Relaxed point defects in ZrI4 (P2/c)

Each is one defect in a periodic cell, named by the atoms that it adds and removes. Nearby atoms may have rearranged, and its site needn't be the most stable one. Unless it was free, the lattice is the bulk crystal's, which may come from another functional.

Zr in place of one I atom (I47Zr13, charge +5), loosely relaxed in r2SCAN+rVV10:
60
Lattice="8.3772 -8.3553 -0.0136 8.3772 8.3553 -0.0136 -4.0846 0 17.456" pbc="T T T"
I 11.484 1.149 1.222
I 3.138 1.187 1.274
I 7.407 -7.072 1.407
I 7.334 -3.035 1.397
I 11.378 -3.029 1.425
I 7.379 1.283 1.434
Zr 9.736 3.198 1.426
I 7.426 5.308 1.403
Zr 9.732 -5.171 1.494
I 3.08 -3.055 1.5
I 13.7 -0.875 4.149
I 5.315 -0.848 4.22
Zr 7.386 -7.5 4.26
I 5.321 -5.192 4.314
I 9.342 -5.108 4.269
Zr 7.409 0.876 4.283
I 5.386 3.224 4.287
I 9.373 3.204 4.254
I 9.469 -0.861 4.427
I 1.106 -0.836 4.419
I 7.407 -7.036 7.129
Zr 5.007 -5.233 7.097
I 11.742 -3.031 7.056
Zr 5.026 3.188 7.059
I 3.28 -3.141 7.221
I 7.266 -3.035 7.156
I 7.368 1.327 7.17
I 7.394 5.371 7.204
I 3.231 1.197 7.323
I 11.668 1.086 7.452
Zr 7.138 -2.769 9.885
Zr 7.504 5.065 9.92
I 5.713 -5.221 10.076
I 9.558 -1.628 10.107
I 5.342 3.25 10.09
I 1.06 -1.027 10.203
I 5.166 -0.837 10.156
I 9.466 3.242 10.231
I 5.447 7.258 10.232
I 7.211 -3.066 12.921
I 11.659 1.056 12.854
I 3.179 -2.996 13.04
I 3.17 1.032 12.951
I 7.445 5.32 13.031
Zr 1.079 -0.911 13.067
I 7.302 1.1 13.142
I 3.349 5.193 13.081
Zr 5.056 7.427 13.082
Zr 5.483 -0.842 13.153
I -0.968 1.013 13.207
I 9.522 3.211 15.827
I 1.127 3.275 15.83
I 5.266 -5.123 15.933
I 1.166 -1.054 15.911
I 5.204 -1.075 15.922
I 9.615 -0.994 15.942
I 5.316 7.272 15.883
I 5.207 3.273 15.988
Zr 3.094 -3.332 16.137
Zr 2.955 5.266 16.102

Zr in place of one I atom (I47Zr13, charge +4, atomic moments summing to 0.7 μB), relaxed in r2SCAN+rVV10:
60
Lattice="8.3772 -8.3553 -0.0136 8.3772 8.3553 -0.0136 -4.0846 0 17.456" pbc="T T T"
I 11.465 1.152 1.237
I 3.133 1.199 1.269
I 7.404 -7.069 1.414
I 7.328 -3.053 1.395
I 11.378 -3.024 1.425
I 7.377 1.283 1.438
Zr 9.724 3.214 1.415
I 7.432 5.295 1.376
Zr 9.722 -5.161 1.48
I 3.095 -3.061 1.504
I 13.703 -0.871 4.153
I 5.315 -0.839 4.22
Zr 7.387 -7.488 4.271
I 5.341 -5.183 4.325
I 9.347 -5.103 4.267
Zr 7.404 0.893 4.288
I 5.391 3.248 4.304
I 9.375 3.208 4.256
I 1.101 -0.841 4.409
I 9.462 -0.849 4.443
I 7.41 -7.056 7.132
Zr 5.036 -5.198 7.124
I 11.725 -3.011 7.099
Zr 5.024 3.22 7.085
I 3.285 -3.122 7.186
I 7.307 -3.067 7.239
I 7.346 1.321 7.17
I 7.389 5.335 7.225
I 3.219 1.227 7.308
I 11.694 1.109 7.443
Zr 7.154 -2.719 9.999
Zr 7.523 5.054 9.969
I 5.707 -5.209 10.059
I 9.492 -1.411 10.124
I 5.114 -0.865 10.106
I 5.344 3.23 10.087
I 1.085 -1.073 10.15
I 9.439 3.175 10.227
I 5.469 7.254 10.216
I 7.175 -3.051 12.905
I 11.717 1.048 12.877
I 3.149 1.135 12.861
I 3.223 -3.139 13.038
I 7.418 5.275 13.01
Zr 1.194 -0.979 13.054
Zr 5.239 -0.831 13.121
I 7.212 0.998 13.146
I 3.363 5.251 13.073
Zr 5.182 7.467 13.082
I -0.938 0.998 13.184
I 9.527 3.187 15.833
I 1.158 3.268 15.808
I 5.264 -5.137 15.946
I 1.18 -1.078 15.938
I 5.158 -1.09 15.914
I 9.63 -0.99 15.949
I 5.35 7.252 15.898
I 5.214 3.25 15.989
Zr 2.973 5.272 16.045
Zr 3.083 -3.333 16.123
